Relaxed structures: P21/c SrBiO3(011) on Pmc21 InGaN2(100) [wurtzite (11-20)]

1 cell of SrBiO3(011) on 2 of InGaN2(100), with [100] along [010]; the film is strained by +4.2% and −1.5% in the plane and −0.8% along its normal. The learned potential PET-MAD placed the film on the substrate, for up to three pairs of terminations. DFT then relaxed up to 6 Å on each side of the interface, with the rest of the substrate held and the rest of the film rigid, and the same atoms of each slab alone.

The interface (20 Bi, 28 Ga, 28 In, 56 N, 60 O and 20 Sr atoms), relaxed in r2SCAN+rVV10:
212
Lattice="0 5.8485 0 -10.8993 0 0 0 0 60.48" pbc="T T F"
N -6.283 3.784 6.549
N -0.834 3.784 6.549
N -9.008 2.066 6.553
N -3.558 2.066 6.553
Ga -10.81 2.215 6.876
Ga -5.36 2.215 6.876
Ga -8.083 3.635 6.875
Ga -2.634 3.635 6.875
In -8.194 0.974 8.188
In -2.745 0.974 8.188
In -5.47 4.876 8.186
In -0.02 4.876 8.186
N -6.027 1.088 8.293
N -0.578 1.088 8.293
N -8.751 4.763 8.293
N -3.301 4.763 8.293
N -8.943 2.067 9.915
N -3.494 2.067 9.915
N -6.217 3.783 9.913
N -0.767 3.783 9.913
Ga -10.889 2.002 9.966
Ga -5.44 2.002 9.966
Ga -8.164 3.847 9.965
Ga -2.714 3.847 9.965
In -8.173 1.012 11.6
In -2.724 1.012 11.6
N -6.003 1.078 11.6
N -0.553 1.078 11.6
In -10.898 4.837 11.6
N -8.728 4.771 11.6
In -5.449 4.837 11.6
N -3.278 4.771 11.6
Ga -10.892 1.987 13.271
Ga -5.442 1.987 13.271
N -8.948 2.085 13.271
N -3.499 2.085 13.271
N -6.223 3.763 13.271
N -0.774 3.763 13.271
Ga -8.167 3.862 13.271
Ga -2.717 3.862 13.271
In -8.173 1.012 14.942
In -2.724 1.012 14.942
N -6.003 1.078 14.942
N -0.553 1.078 14.942
In -10.898 4.837 14.942
N -8.728 4.771 14.942
In -5.449 4.837 14.942
N -3.278 4.771 14.942
Ga -10.892 1.987 16.612
Ga -5.442 1.987 16.612
N -8.948 2.085 16.612
N -3.499 2.085 16.612
N -6.223 3.763 16.612
N -0.774 3.763 16.612
Ga -8.167 3.862 16.612
Ga -2.717 3.862 16.612
In -8.173 1.012 18.283
In -2.724 1.012 18.283
N -6.003 1.078 18.283
N -0.553 1.078 18.283
In -10.898 4.837 18.283
N -8.728 4.771 18.283
In -5.449 4.837 18.283
N -3.278 4.771 18.283
Ga -10.892 1.987 19.953
Ga -5.442 1.987 19.953
N -8.948 2.085 19.953
N -3.499 2.085 19.953
N -6.223 3.763 19.953
N -0.774 3.763 19.953
Ga -8.167 3.862 19.953
Ga -2.717 3.862 19.953
In -8.173 1.012 21.624
In -2.724 1.012 21.624
N -6.003 1.078 21.624
N -0.553 1.078 21.624
In -10.898 4.837 21.624
N -8.728 4.771 21.624
In -5.449 4.837 21.624
N -3.278 4.771 21.624
Ga -10.892 1.987 23.294
Ga -5.442 1.987 23.294
N -8.948 2.085 23.294
N -3.499 2.085 23.294
N -6.223 3.763 23.294
N -0.774 3.763 23.294
Ga -8.167 3.862 23.294
Ga -2.717 3.862 23.294
N -6.013 1.085 24.925
N -0.566 1.099 24.948
N -8.751 4.776 24.896
N -3.294 4.78 24.933
In -8.183 1.01 24.98
In -2.743 1.032 25.029
In -5.463 4.841 24.981
In -0.021 4.86 24.968
Ga -8.221 3.841 26.52
Ga -5.452 1.991 26.616
N -0.796 3.783 26.632
Ga -2.737 3.887 26.622
Ga -0.043 1.997 26.655
N -8.972 2.06 26.69
N -3.512 2.102 26.73
N -6.27 3.769 26.673
N -8.97 4.816 28.003
N -6.017 1 28.116
N -3.18 4.803 28.235
In -8.069 0.914 28.282
N -0.635 1.199 28.269
In -5.285 4.884 28.264
In -0.26 4.952 28.311
In -2.778 1.078 28.528
Bi -8.01 3.955 29.792
O -5.833 4.191 30.201
O -8.184 0.146 30.379
O -0.824 5.18 30.37
O -3.66 1.066 30.503
Sr -10.417 1.397 30.656
Sr -3.311 4.248 30.814
O -9.402 3.591 31.441
Bi -5.482 1.479 31.498
O -1.373 2.685 31.527
Bi -0.341 4.316 32.2
O -10.228 0.219 32.917
O -4.397 2.763 32.859
Sr -7.667 4.646 33.005
O -2.196 5.001 33.074
O -5.4 5.829 33.073
Sr -2.177 1.594 33.505
O -7.678 2.154 33.529
O -10.725 3.21 33.914
Bi -4.049 4.49 34.307
Bi -9.439 1.586 34.464
O -8.297 5.597 35.176
Sr -6.071 1.489 35.393
O -0.678 1.005 35.507
O -2.545 3.289 35.682
O -3.677 0.497 35.762
O -5.828 3.934 35.915
Sr -0.252 4.418 35.925
O -8.733 2.804 36.195
Bi -2.214 1.581 36.888
Bi -7.664 4.504 36.887
O -6.595 0.356 37.579
Sr -4.178 4.596 37.849
O -9.501 5.069 37.86
O -0.748 2.661 38.016
O -1.889 5.72 38.092
O -3.745 2.154 38.272
Sr -9.257 1.669 38.381
O -7.038 3.414 38.598
Bi -5.798 1.582 39.351
Bi -0.347 4.505 39.35
O -4.563 5.597 40.102
Sr -2.337 1.489 40.318
O -7.843 1.005 40.433
O -9.71 3.289 40.608
O -10.843 0.497 40.687
O -2.094 3.934 40.84
Sr -7.418 4.418 40.851
O -4.999 2.804 41.12
Bi -9.379 1.581 41.813
Bi -3.93 4.504 41.813
O -2.861 0.356 42.505
Sr -0.444 4.596 42.775
O -5.767 5.069 42.786
O -7.913 2.661 42.942
O -9.054 5.72 43.018
O -0.011 2.154 43.198
Sr -5.523 1.669 43.306
O -3.304 3.414 43.524
Bi -2.064 1.582 44.276
Bi -7.513 4.505 44.276
O -0.829 5.597 45.027
Sr -9.502 1.489 45.244
O -4.109 1.005 45.358
O -5.976 3.289 45.534
O -7.109 0.497 45.613
O -9.259 3.934 45.766
Sr -3.684 4.418 45.776
O -1.265 2.804 46.046
Bi -5.645 1.581 46.739
Bi -0.196 4.504 46.738
O -10.026 0.356 47.431
Sr -7.61 4.596 47.7
O -2.033 5.069 47.712
O -4.179 2.661 47.867
O -5.32 5.72 47.943
O -7.177 2.154 48.123
Sr -1.789 1.669 48.232
O -10.47 3.414 48.449
Bi -3.752 4.509 49.126
Bi -9.281 1.617 49.198
O -7.76 5.718 49.999
Sr -5.702 1.436 50.133
O -0.294 1.045 50.29
O -3.32 0.535 50.41
O -2.349 3.286 50.485
O -5.565 3.857 50.71
O -8.643 2.939 50.94
Sr -0.015 4.471 51.011
Bi -7.344 4.471 51.634
Bi -1.91 1.572 51.677
Sr -3.647 4.545 52.4
O -5.849 0.071 52.488
O -0.619 2.747 52.712
O -8.912 5.242 52.665
O -1.568 5.694 52.654
Sr -9.366 1.749 52.949
O -3.807 2.179 52.945
O -6.974 2.906 53.225
Bi -5.535 1.574 53.894

The strained slab of P21/c SrBiO3(011) alone (20 Bi, 60 O and 20 Sr atoms), relaxed in r2SCAN+rVV10:
100
Lattice="0 5.8485 0 -10.8993 0 0 0 0 38.4" pbc="T T F"
Bi -7.651 4.552 7.14
O -1.024 5.576 7.771
O -4.726 0.753 7.892
Sr -10.222 1.493 8.042
O -9.263 3.818 8.232
O -7.709 0.429 8.309
O -6.228 3.553 8.272
Sr -3.687 4.428 8.328
O -1.325 2.752 8.727
Bi -5.93 1.548 9.274
Bi -0.47 4.49 9.374
O -10.265 0.29 10.141
O -4.404 2.684 10.291
Sr -7.881 4.56 10.396
O -2.318 5.043 10.358
O -7.409 2.141 10.658
O -5.607 5.783 10.654
Sr -2.116 1.649 10.794
O -10.545 3.44 11.018
Bi -9.501 1.56 11.835
Bi -4.085 4.508 11.763
O -8.253 5.602 12.545
Sr -6.027 1.494 12.762
O -0.634 1.01 12.877
O -3.634 0.502 13.131
O -2.501 3.294 13.052
O -5.784 3.939 13.284
Sr -0.209 4.423 13.294
O -8.69 2.809 13.564
Bi -2.171 1.586 14.257
Bi -7.621 4.51 14.257
O -6.551 0.361 14.949
Sr -4.135 4.601 15.219
O -9.458 5.075 15.23
O -0.705 2.666 15.386
O -1.845 5.725 15.462
O -3.702 2.159 15.642
Sr -9.214 1.675 15.75
O -6.995 3.419 15.967
Bi -5.754 1.588 16.72
Bi -0.304 4.51 16.719
O -4.519 5.602 17.471
Sr -2.293 1.494 17.688
O -7.8 1.01 17.802
O -9.667 3.295 17.977
O -10.799 0.502 18.056
O -2.05 3.939 18.21
Sr -7.374 4.423 18.22
O -4.956 2.809 18.489
Bi -9.336 1.586 19.183
Bi -3.887 4.51 19.182
O -2.817 0.361 19.874
Sr -0.401 4.601 20.144
O -5.724 5.075 20.155
O -7.87 2.666 20.311
O -9.011 5.725 20.387
O -10.867 2.159 20.567
Sr -5.48 1.675 20.675
O -3.261 3.419 20.893
Bi -2.02 1.588 21.646
Bi -7.47 4.51 21.645
O -0.785 5.602 22.396
Sr -9.459 1.494 22.613
O -4.066 1.01 22.728
O -5.933 3.295 22.903
O -7.065 0.502 22.982
O -9.216 3.939 23.135
Sr -3.64 4.423 23.146
O -1.222 2.809 23.415
Bi -5.602 1.586 24.108
Bi -0.153 4.51 24.108
O -9.983 0.361 24.8
Sr -7.566 4.601 25.07
O -1.99 5.075 25.081
O -4.136 2.666 25.237
O -5.277 5.725 25.313
O -7.133 2.159 25.493
Sr -1.746 1.675 25.601
O -10.426 3.419 25.819
Bi -3.708 4.515 26.495
Bi -9.238 1.623 26.567
O -7.716 5.723 27.368
Sr -5.659 1.442 27.502
O -0.251 1.051 27.659
O -3.277 0.54 27.779
O -2.306 3.292 27.855
O -5.521 3.862 28.079
O -8.599 2.945 28.309
Sr -10.871 4.477 28.38
Bi -1.867 1.577 29.046
Bi -7.3 4.477 29.003
Sr -3.604 4.551 29.77
O -5.806 0.076 29.858
O -8.869 5.247 30.034
O -1.525 5.7 30.023
O -0.576 2.753 30.081
Sr -9.322 1.755 30.319
O -3.764 2.184 30.314
O -6.931 2.912 30.594
Bi -5.492 1.579 31.263

The interface (20 Bi, 28 Ga, 28 In, 56 N, 60 O and 20 Sr atoms), relaxed in r2SCAN+rVV10:
212
Lattice="0 5.8485 0 -10.8993 0 0 0 0 60.48" pbc="T T F"
N -6.009 1.085 6.594
N -0.559 1.085 6.594
N -8.734 4.765 6.595
N -3.285 4.765 6.595
In -8.06 0.889 6.703
In -2.61 0.889 6.703
In -10.787 4.96 6.7
In -5.337 4.96 6.7
Ga -10.898 1.978 8.212
Ga -5.448 1.978 8.212
N -8.953 2.096 8.204
N -3.503 2.096 8.204
N -6.228 3.754 8.203
N -0.779 3.754 8.203
Ga -8.172 3.872 8.212
Ga -2.723 3.872 8.212
In -8.17 1.014 9.911
In -2.72 1.014 9.911
N -5.995 1.08 9.911
N -0.546 1.08 9.911
In -10.895 4.834 9.911
N -8.721 4.769 9.912
In -5.446 4.834 9.911
N -3.271 4.769 9.912
Ga -10.892 1.987 11.572
Ga -5.442 1.987 11.572
N -8.948 2.085 11.572
N -3.499 2.085 11.572
N -6.223 3.763 11.572
N -0.774 3.763 11.572
Ga -8.167 3.862 11.572
Ga -2.717 3.862 11.572
In -8.173 1.012 13.242
In -2.724 1.012 13.242
N -6.003 1.078 13.242
N -0.553 1.078 13.242
In -10.898 4.837 13.242
N -8.728 4.771 13.242
In -5.449 4.837 13.242
N -3.278 4.771 13.242
Ga -10.892 1.987 14.913
Ga -5.442 1.987 14.913
N -8.948 2.085 14.913
N -3.499 2.085 14.913
N -6.223 3.763 14.913
N -0.774 3.763 14.913
Ga -8.167 3.862 14.913
Ga -2.717 3.862 14.913
In -8.173 1.012 16.583
In -2.724 1.012 16.583
N -6.003 1.078 16.583
N -0.553 1.078 16.583
In -10.898 4.837 16.583
N -8.728 4.771 16.583
In -5.449 4.837 16.583
N -3.278 4.771 16.583
Ga -10.892 1.987 18.254
Ga -5.442 1.987 18.254
N -8.948 2.085 18.254
N -3.499 2.085 18.254
N -6.223 3.763 18.254
N -0.774 3.763 18.254
Ga -8.167 3.862 18.254
Ga -2.717 3.862 18.254
In -8.173 1.012 19.925
In -2.724 1.012 19.925
N -6.003 1.078 19.925
N -0.553 1.078 19.925
In -10.898 4.837 19.925
N -8.728 4.771 19.925
In -5.449 4.837 19.925
N -3.278 4.771 19.925
Ga -10.892 1.987 21.595
Ga -5.442 1.987 21.595
N -8.948 2.085 21.595
N -3.499 2.085 21.595
N -6.223 3.763 21.595
N -0.774 3.763 21.595
Ga -8.167 3.862 21.595
Ga -2.717 3.862 21.595
In -8.173 1.012 23.266
In -2.724 1.012 23.266
N -6.003 1.078 23.266
N -0.553 1.078 23.266
In -10.898 4.837 23.266
N -8.728 4.771 23.266
In -5.449 4.837 23.266
N -3.278 4.771 23.266
Ga -5.422 1.986 24.891
N -8.968 2.078 24.924
Ga -8.157 3.836 24.873
N -6.215 3.76 24.943
Ga -2.71 3.847 24.901
Ga -0.014 2.007 24.978
N -3.472 2.064 24.959
N -0.764 3.8 24.979
In -8.206 0.945 26.547
N -6.043 1.016 26.456
N -8.781 4.726 26.543
N -3.282 4.763 26.567
In -2.688 0.976 26.683
N -0.519 1.15 26.726
In -5.436 4.823 26.677
In -0.05 4.879 26.727
Ga -8.042 3.582 27.881
Ga -5.385 1.952 28.02
Ga -2.646 3.618 27.988
N -8.915 1.997 28.309
N -3.524 2.039 28.314
N -6.242 3.686 28.261
Ga -10.846 2.183 28.434
N -0.853 3.894 28.432
O -5.999 0.983 29.493
Bi -7.953 0.261 29.792
O -0.185 1.616 30.254
Sr -6.066 3.035 30.767
Sr -1.166 5.272 30.768
O -9.62 4.454 30.949
O -3.746 4.266 31.028
O -8.252 1.633 31.348
O -6.693 5.216 31.517
Bi -10.055 2.668 31.855
Bi -4.71 5.702 32.094
O -5.239 1.733 32.654
O -2.719 0.404 32.827
O -0.747 3.782 32.85
Sr -8.512 5.594 33.109
O -10.576 1.099 33.184
Sr -3.069 2.854 33.41
O -8.61 3.217 33.481
O -5.12 4.524 33.735
Bi -1.15 5.663 34.328
Bi -6.592 2.707 34.438
O -7.747 0.861 35.168
Sr -9.973 2.602 35.385
O -4.466 2.118 35.499
O -2.599 4.402 35.675
O -1.467 1.609 35.754
O -10.216 5.046 35.907
Sr -4.892 5.531 35.917
O -7.311 3.917 36.187
Bi -2.93 2.693 36.88
Bi -8.38 5.617 36.879
O -9.449 1.469 37.571
Sr -0.966 5.708 37.841
O -6.543 0.334 37.853
O -4.396 3.773 38.008
O -3.255 0.984 38.084
O -1.399 3.266 38.264
Sr -6.786 2.782 38.373
O -9.005 4.526 38.59
Bi -10.246 2.695 39.343
Bi -4.797 5.617 39.342
O -0.582 0.861 40.094
Sr -2.808 2.602 40.31
O -8.2 2.118 40.425
O -6.333 4.402 40.6
O -5.201 1.609 40.679
O -3.051 5.046 40.832
Sr -8.626 5.531 40.843
O -0.145 3.917 41.112
Bi -6.664 2.693 41.805
Bi -1.214 5.617 41.805
O -2.283 1.469 42.497
O -10.276 0.334 42.778
Sr -4.7 5.708 42.767
O -8.13 3.773 42.934
O -6.989 0.984 43.01
O -5.133 3.266 43.19
Sr -10.52 2.782 43.298
O -1.84 4.526 43.516
Bi -3.08 2.695 44.268
Bi -8.531 5.617 44.268
O -4.316 0.861 45.019
Sr -6.541 2.602 45.236
O -1.035 2.118 45.351
O -10.067 4.402 45.526
O -8.935 1.609 45.605
O -6.785 5.046 45.758
Sr -1.461 5.531 45.768
O -3.879 3.917 46.038
Bi -10.398 2.693 46.731
Bi -4.948 5.617 46.73
O -6.017 1.469 47.423
O -3.111 0.334 47.704
Sr -8.434 5.708 47.693
O -10.723 0.984 47.935
O -0.965 3.773 47.86
O -8.867 3.266 48.115
Sr -3.355 2.782 48.224
O -5.574 4.526 48.441
Bi -1.393 5.622 49.118
Bi -6.763 2.73 49.19
O -8.284 0.982 49.991
Sr -10.342 2.549 50.125
O -4.85 2.158 50.282
O -1.824 1.648 50.402
O -2.795 4.399 50.477
O -10.479 4.97 50.702
O -7.401 4.052 50.932
Sr -5.129 5.584 51.003
Bi -8.7 5.584 51.626
Bi -3.234 2.685 51.669
Sr -1.497 5.658 52.392
O -10.194 1.184 52.48
O -3.576 0.959 52.646
O -7.131 0.506 52.657
O -4.525 3.86 52.704
Sr -6.678 2.862 52.941
O -1.337 3.291 52.937
O -9.069 4.019 53.217
Bi -10.508 2.686 53.886
